Relaxed structures from a DFT study of a free-standing (111) film of 5 cation layers cut from non-polar orthorhombic (Pbcn) Hf0.5Zr0.5O2; indexed on a 4.9 × 5.7 × 5.2 Å cell, Hf and Zr in alternate planes, bare

They can include metastable forms, forms that only their symmetry keeps from distorting, and reference structures, such as a clean host or a free molecule. Many lattices were held, and may come from another functional. Learned potentials proposed many of the starting structures, and made any amorphous part.

A film (10 Hf, 40 O and 10 Zr atoms), relaxed in r2SCAN+rVV10:
60
Lattice="7.185 0 0 -3.4089 6.7305 0 0 0 27.5" pbc="T T F"
O 0.822 2.215 7.001
O 3.082 0.311 7.231
O 5.069 2.825 7.183
O 3.205 6.199 7.437
Hf 1.163 0.497 7.903
Zr 4.82 0.846 7.933
Hf -0.317 3.4 8.161
Zr 3.568 4.123 8.188
O -1.756 5.028 8.542
O 1.524 4.219 8.621
O -0.502 1.605 9.078
O 3.756 2.328 9.226
O 1.13 6.658 9.737
O 1.679 0.561 9.931
O 3.431 4.917 10.135
O -0.344 3.854 10.35
Hf 1.457 4.885 10.676
Zr -1.873 5.306 10.792
Hf 3.459 1.326 10.964
Zr 0.096 1.747 11.085
O 1.945 2.783 11.382
O 5.321 1.71 11.639
O -0.103 6.068 11.807
O 0.51 0.045 12.105
O 4.84 4.296 12.523
O 2.057 5.03 12.745
O -0.02 2.73 13.018
O 3.374 1.599 13.199
Hf 5.214 2.594 13.586
Zr 1.869 3.062 13.639
Hf 3.832 5.743 13.807
Zr 0.48 6.212 13.859
O 5.75 0.496 14.218
O -1.475 6.121 14.441
O 3.675 3.789 14.685
O 0.882 4.538 14.957
O 1.433 2.052 15.373
O -1.349 2.752 15.62
O 3.776 0.433 15.807
O 3.77 6.043 16.036
Hf 1.829 0.328 16.37
Zr 5.656 0.751 16.471
Hf 0.392 3.487 16.653
Zr 4.252 3.93 16.762
O -1.116 4.969 17.073
O 2.264 3.928 17.304
O 0.283 1.517 17.51
O 4.604 2.185 17.741
O 1.951 6.505 18.233
O 2.467 0.472 18.367
O 4.159 4.668 18.828
O 0.285 3.78 18.871
Hf 2.131 4.672 19.227
Zr -1.152 5.4 19.307
Hf 4.301 1.204 19.487
Zr 0.766 1.586 19.577
O 2.538 2.641 19.98
O 6.019 1.775 20.226
O 0.69 5.967 20.263
O -2.229 6.625 20.499

A film (10 Hf, 40 O and 10 Zr atoms), relaxed in r2SCAN+rVV10:
60
Lattice="7.185 0 0 -3.4089 6.7305 0 0 0 28.4" pbc="T T F"
O 6.064 1.646 6.991
O 1.748 1.399 7.244
O 0.558 6.064 7.295
O 3.887 5.603 7.736
Hf 0.349 2.624 7.958
Hf -1.293 6.304 7.956
Zr 5.59 0.089 8.111
O -1.192 4.118 8.155
Zr 4.046 3.529 8.38
O 1.995 3.736 8.79
O 4.196 1.61 9.03
O -0.089 1.362 9.39
O -1.096 6.418 9.937
O 1.791 6.188 10.192
O 4.104 4.118 10.326
Hf 3.834 0.924 10.913
Hf 2.062 4.309 10.859
O 0.103 3.726 10.967
O 2.227 2.166 11.283
Zr 0.242 1.539 11.375
Zr -1.477 4.933 11.375
O 5.392 1.801 11.882
O -2.94 6.391 12.084
O -0.068 6.225 12.348
O 2.369 4.48 12.905
O -1.957 4.269 13.281
O 0.298 2.193 13.439
O 3.51 1.812 14.012
Hf 5.494 2.364 13.965
Hf 3.768 5.725 13.987
O 5.606 0.243 14.313
Zr 1.922 3.032 14.341
Zr 0.187 6.384 14.369
O -1.822 6.603 14.9
O 0.46 4.502 15.08
O 3.312 4.321 15.414
O 5.734 2.566 15.981
O 1.435 2.372 16.277
O 3.686 0.286 16.447
Hf -0.025 3.787 16.948
Hf 1.686 0.481 16.971
O 3.486 6.637 17.066
O -1.562 5.067 17.346
Zr 5.261 1.094 17.449
Zr 3.657 4.458 17.465
O 1.545 4.685 17.965
O 3.876 2.596 18.171
O -0.441 2.407 18.422
O 1.992 0.704 18.953
O 4.853 0.443 19.354
O 3.667 5.089 19.518
Hf 1.64 5.207 19.881
Hf 3.456 1.966 20.2
O -0.294 4.718 20.277
Zr -0.274 2.505 20.43
Zr -1.866 6.191 20.449
O 1.814 3.205 20.549
O 5.05 2.778 21.03
O 0.105 0.687 21.137
O 2.93 0.511 21.409
